Relaxed structures from a DFT study of C6H6 adsorbed on Si-terminated C49-TiSi2(021) (axes a < c < b)

They can include metastable forms and reference structures, such as a clean host or a free molecule. Learned potentials proposed many of the starting structures, and made any amorphous part.

A slab (C6H6Si60Ti30), relaxed in rev-vdW-DF2 with the first 50 atoms held:
102
Lattice="11.7086 0 0 -1.6479 11.592 0 0 0 25" pbc="T T F"
Si 1.822 2.099 6
Si 10.859 4.418 6
Si 8.188 6.736 6
Si 5.517 9.055 6
Si 2.845 11.373 6
Si 8.806 2.053 6.371
Si 6.135 4.371 6.371
Si 3.464 6.689 6.371
Si 0.793 9.008 6.371
Si 9.83 11.326 6.371
Ti 7.108 0.096 7.026
Ti 4.437 2.414 7.026
Ti 1.766 4.732 7.026
Ti -0.906 7.051 7.026
Ti 8.132 9.369 7.026
Ti 11.299 2.226 7.299
Ti 8.627 4.544 7.299
Ti 5.956 6.863 7.299
Ti 3.285 9.181 7.299
Ti 0.614 11.499 7.299
Si 9.6 0.269 7.954
Si 6.929 2.587 7.954
Si 4.258 4.906 7.954
Si 1.586 7.224 7.954
Si -1.085 9.543 7.954
Si 4.876 0.222 8.325
Si 2.205 2.541 8.325
Si -0.466 4.859 8.325
Si 8.571 7.177 8.325
Si 5.9 9.496 8.325
Si 0.732 0.844 9.162
Si 9.77 3.162 9.162
Si 7.098 5.481 9.162
Si 4.427 7.799 9.162
Si 1.756 10.117 9.162
Si 7.717 0.797 9.533
Si 5.045 3.115 9.533
Si 2.374 5.434 9.533
Si -0.297 7.752 9.533
Si 8.74 10.07 9.533
Ti 3.347 1.158 10.188
Ti 0.676 3.477 10.188
Ti 9.713 5.795 10.188
Ti 7.042 8.114 10.188
Ti 4.371 10.432 10.188
Ti 10.209 0.97 10.46
Ti 7.538 3.289 10.46
Ti 4.866 5.607 10.46
Ti 2.195 7.926 10.46
Ti -0.476 10.244 10.46
Si 5.844 1.337 11.136
Si 3.173 3.655 11.136
Si 0.501 5.975 11.136
Si 9.539 8.292 11.136
Si 6.868 10.61 11.137
Si 1.148 1.322 11.517
Si 10.186 3.64 11.517
Si 7.514 5.96 11.516
Si 4.842 8.278 11.516
Si 2.171 10.597 11.516
Si 8.715 1.946 12.329
Si 6.043 4.265 12.327
Si 3.371 6.583 12.329
Si 0.7 8.9 12.317
Si 9.736 11.219 12.317
Si 3.923 1.823 12.816
Si 1.252 4.143 12.813
Si 10.289 6.46 12.817
Si 7.62 8.778 12.817
Si 4.949 11.097 12.813
Ti 11.252 2.167 13.34
Ti 8.579 4.488 13.337
Ti 5.908 6.806 13.337
Ti 3.233 9.127 13.339
Ti 0.562 11.439 13.338
Ti 6.459 2.047 13.614
Ti 3.788 4.365 13.614
Ti 1.117 6.689 13.615
Ti 10.158 9.005 13.611
Ti 7.488 11.321 13.616
Si 4.794 0.123 14.367
Si 2.117 2.446 14.367
Si -0.549 4.764 14.369
Si 8.49 7.083 14.371
Si 5.817 9.401 14.369
Si 8.887 2.146 14.645
Si 6.215 4.464 14.642
Si 3.545 6.782 14.645
Si 0.864 9.1 14.639
Si 9.913 11.41 14.639
H 2.506 1.402 17.58
H 2.426 11.063 17.625
C 2.118 0.386 17.672
C 1.35 10.894 17.695
C 0.74 0.168 17.76
H 0.053 1.017 17.751
H 1.54 8.745 17.833
C 0.851 9.592 17.803
C -0.528 9.373 17.891
H 9.225 10.287 17.933
C -1.406 10.456 17.87
H -0.916 8.355 17.964

A slab (C6H6Si60Ti30), relaxed in rev-vdW-DF2 with the first 50 atoms held:
102
Lattice="11.7086 0 0 -1.6479 11.592 0 0 0 25" pbc="T T F"
Si 1.822 2.099 6
Si 10.859 4.418 6
Si 8.188 6.736 6
Si 5.517 9.055 6
Si 2.845 11.373 6
Si 8.806 2.053 6.371
Si 6.135 4.371 6.371
Si 3.464 6.689 6.371
Si 0.793 9.008 6.371
Si 9.83 11.326 6.371
Ti 7.108 0.096 7.026
Ti 4.437 2.414 7.026
Ti 1.766 4.732 7.026
Ti -0.906 7.051 7.026
Ti 8.132 9.369 7.026
Ti 11.299 2.226 7.299
Ti 8.627 4.544 7.299
Ti 5.956 6.863 7.299
Ti 3.285 9.181 7.299
Ti 0.614 11.499 7.299
Si 9.6 0.269 7.954
Si 6.929 2.587 7.954
Si 4.258 4.906 7.954
Si 1.586 7.224 7.954
Si -1.085 9.543 7.954
Si 4.876 0.222 8.325
Si 2.205 2.541 8.325
Si -0.466 4.859 8.325
Si 8.571 7.177 8.325
Si 5.9 9.496 8.325
Si 0.732 0.844 9.162
Si 9.77 3.162 9.162
Si 7.098 5.481 9.162
Si 4.427 7.799 9.162
Si 1.756 10.117 9.162
Si 7.717 0.797 9.533
Si 5.045 3.115 9.533
Si 2.374 5.434 9.533
Si -0.297 7.752 9.533
Si 8.74 10.07 9.533
Ti 3.347 1.158 10.188
Ti 0.676 3.477 10.188
Ti 9.713 5.795 10.188
Ti 7.042 8.114 10.188
Ti 4.371 10.432 10.188
Ti 10.209 0.97 10.46
Ti 7.538 3.289 10.46
Ti 4.866 5.607 10.46
Ti 2.195 7.926 10.46
Ti -0.476 10.244 10.46
Si 5.845 1.337 11.134
Si 3.171 3.654 11.134
Si 0.5 5.976 11.134
Si 9.538 8.293 11.136
Si 6.869 10.61 11.135
Si 1.148 1.322 11.514
Si 10.185 3.642 11.516
Si 7.514 5.96 11.517
Si 4.843 8.279 11.517
Si 2.172 10.597 11.517
Si 8.716 1.948 12.329
Si 6.043 4.266 12.327
Si 3.372 6.584 12.327
Si 0.702 8.902 12.328
Si 9.736 11.219 12.315
Si 3.931 1.821 12.81
Si 1.25 4.15 12.804
Si 10.291 6.461 12.815
Si 7.619 8.778 12.816
Si 4.95 11.099 12.812
Ti 11.255 2.169 13.336
Ti 8.579 4.489 13.339
Ti 5.908 6.807 13.338
Ti 3.237 9.127 13.341
Ti 0.562 11.448 13.339
Ti 6.462 2.048 13.613
Ti 3.787 4.364 13.612
Ti 1.118 6.686 13.614
Ti 10.155 9.006 13.611
Ti 7.489 11.321 13.614
Si 2.119 2.449 14.345
Si 4.8 0.125 14.367
Si -0.547 4.763 14.368
Si 8.491 7.083 14.368
Si 5.816 9.404 14.369
Si 8.89 2.146 14.646
Si 6.213 4.464 14.642
Si 3.545 6.78 14.643
Si 0.872 9.102 14.644
Si 9.907 11.411 14.638
C 2.689 1.286 17.722
H 3.726 1.627 17.69
C 0.321 1.782 17.728
C 1.647 2.217 17.706
H 11.215 2.51 17.706
H 1.87 3.285 17.671
H 10.708 0.071 17.787
C 0.036 0.413 17.764
H -0.793 10.006 17.81
H 1.574 10.786 17.77
C -0.568 11.074 17.784
C 0.758 11.511 17.761

A slab (C6H6Si60Ti30), relaxed in rev-vdW-DF2 with the first 50 atoms held:
102
Lattice="11.7086 0 0 -1.6479 11.592 0 0 0 25" pbc="T T F"
Si 1.822 2.099 6
Si 10.859 4.418 6
Si 8.188 6.736 6
Si 5.517 9.055 6
Si 2.845 11.373 6
Si 8.806 2.053 6.371
Si 6.135 4.371 6.371
Si 3.464 6.689 6.371
Si 0.793 9.008 6.371
Si 9.83 11.326 6.371
Ti 7.108 0.096 7.026
Ti 4.437 2.414 7.026
Ti 1.766 4.732 7.026
Ti -0.906 7.051 7.026
Ti 8.132 9.369 7.026
Ti 11.299 2.226 7.299
Ti 8.627 4.544 7.299
Ti 5.956 6.863 7.299
Ti 3.285 9.181 7.299
Ti 0.614 11.499 7.299
Si 9.6 0.269 7.954
Si 6.929 2.587 7.954
Si 4.258 4.906 7.954
Si 1.586 7.224 7.954
Si -1.085 9.543 7.954
Si 4.876 0.222 8.325
Si 2.205 2.541 8.325
Si -0.466 4.859 8.325
Si 8.571 7.177 8.325
Si 5.9 9.496 8.325
Si 0.732 0.844 9.162
Si 9.77 3.162 9.162
Si 7.098 5.481 9.162
Si 4.427 7.799 9.162
Si 1.756 10.117 9.162
Si 7.717 0.797 9.533
Si 5.045 3.115 9.533
Si 2.374 5.434 9.533
Si -0.297 7.752 9.533
Si 8.74 10.07 9.533
Ti 3.347 1.158 10.188
Ti 0.676 3.477 10.188
Ti 9.713 5.795 10.188
Ti 7.042 8.114 10.188
Ti 4.371 10.432 10.188
Ti 10.209 0.97 10.46
Ti 7.538 3.289 10.46
Ti 4.866 5.607 10.46
Ti 2.195 7.926 10.46
Ti -0.476 10.244 10.46
Si 5.844 1.337 11.136
Si 3.173 3.655 11.136
Si 0.501 5.975 11.136
Si 9.539 8.292 11.136
Si 6.869 10.61 11.136
Si 1.148 1.322 11.517
Si 10.186 3.64 11.516
Si 7.514 5.96 11.516
Si 4.842 8.278 11.516
Si 2.171 10.597 11.516
Si 8.715 1.946 12.329
Si 6.043 4.265 12.327
Si 3.371 6.583 12.329
Si 0.7 8.9 12.318
Si 9.736 11.219 12.318
Si 3.923 1.823 12.816
Si 1.252 4.143 12.813
Si 10.29 6.46 12.816
Si 7.619 8.777 12.817
Si 4.949 11.097 12.812
Ti 11.252 2.167 13.34
Ti 8.579 4.488 13.337
Ti 5.907 6.806 13.337
Ti 3.233 9.127 13.339
Ti 0.563 11.44 13.337
Ti 6.459 2.046 13.614
Ti 3.788 4.365 13.614
Ti 1.116 6.689 13.616
Ti 10.158 9.005 13.611
Ti 7.488 11.32 13.616
Si 4.795 0.122 14.366
Si 2.116 2.447 14.367
Si -0.548 4.764 14.369
Si 8.49 7.083 14.372
Si 5.816 9.401 14.369
Si 8.887 2.146 14.645
Si 6.216 4.463 14.642
Si 3.545 6.782 14.645
Si 0.865 9.101 14.641
Si 9.915 11.411 14.639
H 2.897 1.366 17.542
C 2.397 0.401 17.648
H 2.589 10.863 17.62
C 1.003 0.341 17.736
H 0.416 1.262 17.708
C 1.5 10.818 17.69
C 0.858 9.581 17.813
H 1.447 8.662 17.856
C -0.537 9.521 17.901
C -1.287 10.697 17.864
H 9.333 10.651 17.933
H -1.037 8.554 17.988

A slab (C6H6Si60Ti30), relaxed in rev-vdW-DF2 with the first 50 atoms held:
102
Lattice="11.7086 0 0 -1.6479 11.592 0 0 0 25" pbc="T T F"
Si 1.822 2.099 6
Si 10.859 4.418 6
Si 8.188 6.736 6
Si 5.517 9.055 6
Si 2.845 11.373 6
Si 8.806 2.053 6.371
Si 6.135 4.371 6.371
Si 3.464 6.689 6.371
Si 0.793 9.008 6.371
Si 9.83 11.326 6.371
Ti 7.108 0.096 7.026
Ti 4.437 2.414 7.026
Ti 1.766 4.732 7.026
Ti -0.906 7.051 7.026
Ti 8.132 9.369 7.026
Ti 11.299 2.226 7.299
Ti 8.627 4.544 7.299
Ti 5.956 6.863 7.299
Ti 3.285 9.181 7.299
Ti 0.614 11.499 7.299
Si 9.6 0.269 7.954
Si 6.929 2.587 7.954
Si 4.258 4.906 7.954
Si 1.586 7.224 7.954
Si -1.085 9.543 7.954
Si 4.876 0.222 8.325
Si 2.205 2.541 8.325
Si -0.466 4.859 8.325
Si 8.571 7.177 8.325
Si 5.9 9.496 8.325
Si 0.732 0.844 9.162
Si 9.77 3.162 9.162
Si 7.098 5.481 9.162
Si 4.427 7.799 9.162
Si 1.756 10.117 9.162
Si 7.717 0.797 9.533
Si 5.045 3.115 9.533
Si 2.374 5.434 9.533
Si -0.297 7.752 9.533
Si 8.74 10.07 9.533
Ti 3.347 1.158 10.188
Ti 0.676 3.477 10.188
Ti 9.713 5.795 10.188
Ti 7.042 8.114 10.188
Ti 4.371 10.432 10.188
Ti 10.209 0.97 10.46
Ti 7.538 3.289 10.46
Ti 4.866 5.607 10.46
Ti 2.195 7.926 10.46
Ti -0.476 10.244 10.46
Si 5.844 1.337 11.136
Si 3.172 3.657 11.136
Si 0.501 5.974 11.136
Si 9.54 8.292 11.137
Si 6.867 10.611 11.136
Si 1.148 1.321 11.516
Si 10.185 3.641 11.516
Si 7.513 5.96 11.516
Si 4.841 8.278 11.516
Si 2.172 10.595 11.516
Si 8.714 1.946 12.326
Si 6.043 4.265 12.329
Si 3.37 6.581 12.317
Si 0.699 8.9 12.317
Si 9.738 11.219 12.329
Si 3.923 1.824 12.812
Si 1.252 4.142 12.817
Si 10.29 6.459 12.817
Si 7.619 8.778 12.813
Si 4.946 11.095 12.817
Ti 11.25 2.17 13.337
Ti 8.578 4.488 13.337
Ti 5.903 6.808 13.34
Ti 3.232 9.121 13.338
Ti 0.567 11.44 13.34
Ti 6.46 2.046 13.614
Ti 3.788 4.37 13.616
Ti 1.12 6.687 13.612
Ti 10.159 9.002 13.616
Ti 7.482 11.32 13.615
Si 4.786 0.128 14.366
Si 2.122 2.445 14.368
Si -0.549 4.765 14.371
Si 8.488 7.082 14.369
Si 5.818 9.395 14.367
Si 8.887 2.146 14.642
Si 6.216 4.464 14.645
Si 3.535 6.782 14.639
Si 0.874 9.091 14.638
Si 9.91 11.419 14.645
H 4.047 10.451 17.485
H 5.08 8.192 17.623
C 3.416 9.569 17.613
H 1.576 10.701 17.637
C 3.995 8.301 17.687
C 2.028 9.708 17.694
C 3.184 7.169 17.839
C 1.218 8.576 17.846
H 3.639 6.178 17.905
C 1.796 7.307 17.918
H 0.133 8.686 17.911
H 1.164 6.424 18.024

A slab (C6H6Si60Ti30), relaxed in rev-vdW-DF2 with the first 50 atoms held:
102
Lattice="11.7086 0 0 -1.6479 11.592 0 0 0 25" pbc="T T F"
Si 1.822 2.099 6
Si 10.859 4.418 6
Si 8.188 6.736 6
Si 5.517 9.055 6
Si 2.845 11.373 6
Si 8.806 2.053 6.371
Si 6.135 4.371 6.371
Si 3.464 6.689 6.371
Si 0.793 9.008 6.371
Si 9.83 11.326 6.371
Ti 7.108 0.096 7.026
Ti 4.437 2.414 7.026
Ti 1.766 4.732 7.026
Ti -0.906 7.051 7.026
Ti 8.132 9.369 7.026
Ti 11.299 2.226 7.299
Ti 8.627 4.544 7.299
Ti 5.956 6.863 7.299
Ti 3.285 9.181 7.299
Ti 0.614 11.499 7.299
Si 9.6 0.269 7.954
Si 6.929 2.587 7.954
Si 4.258 4.906 7.954
Si 1.586 7.224 7.954
Si -1.085 9.543 7.954
Si 4.876 0.222 8.325
Si 2.205 2.541 8.325
Si -0.466 4.859 8.325
Si 8.571 7.177 8.325
Si 5.9 9.496 8.325
Si 0.732 0.844 9.162
Si 9.77 3.162 9.162
Si 7.098 5.481 9.162
Si 4.427 7.799 9.162
Si 1.756 10.117 9.162
Si 7.717 0.797 9.533
Si 5.045 3.115 9.533
Si 2.374 5.434 9.533
Si -0.297 7.752 9.533
Si 8.74 10.07 9.533
Ti 3.347 1.158 10.188
Ti 0.676 3.477 10.188
Ti 9.713 5.795 10.188
Ti 7.042 8.114 10.188
Ti 4.371 10.432 10.188
Ti 10.209 0.97 10.46
Ti 7.538 3.289 10.46
Ti 4.866 5.607 10.46
Ti 2.195 7.926 10.46
Ti -0.476 10.244 10.46
Si 5.844 1.337 11.136
Si 3.172 3.657 11.136
Si 0.501 5.974 11.136
Si 9.539 8.292 11.136
Si 6.867 10.611 11.136
Si 1.148 1.322 11.516
Si 10.185 3.641 11.516
Si 7.513 5.96 11.517
Si 4.841 8.278 11.517
Si 2.172 10.595 11.516
Si 8.714 1.946 12.327
Si 6.043 4.265 12.329
Si 3.371 6.581 12.317
Si 0.699 8.9 12.316
Si 9.738 11.22 12.329
Si 3.924 1.824 12.813
Si 1.252 4.142 12.817
Si 10.291 6.46 12.817
Si 7.619 8.778 12.814
Si 4.947 11.096 12.816
Ti 11.25 2.17 13.337
Ti 8.579 4.488 13.337
Ti 5.904 6.808 13.34
Ti 3.232 9.121 13.338
Ti 0.567 11.44 13.339
Ti 6.46 2.046 13.614
Ti 3.788 4.37 13.616
Ti 1.12 6.688 13.611
Ti 10.16 9.002 13.615
Ti 7.483 11.32 13.614
Si 4.789 0.127 14.367
Si 2.122 2.446 14.369
Si -0.548 4.765 14.371
Si 8.489 7.083 14.369
Si 5.817 9.397 14.367
Si 8.887 2.145 14.642
Si 6.216 4.464 14.645
Si 3.535 6.783 14.639
Si 0.874 9.092 14.638
Si 9.91 11.419 14.645
H 3.046 10.829 17.631
C 3.836 8.821 17.711
H 4.877 9.145 17.65
C 2.809 9.765 17.7
H 4.337 6.721 17.815
C 3.532 7.459 17.793
C 1.477 9.348 17.771
H 0.673 10.088 17.775
H 1.962 5.976 17.916
C 2.198 7.04 17.864
H 0.13 7.66 17.898
C 1.171 7.984 17.853
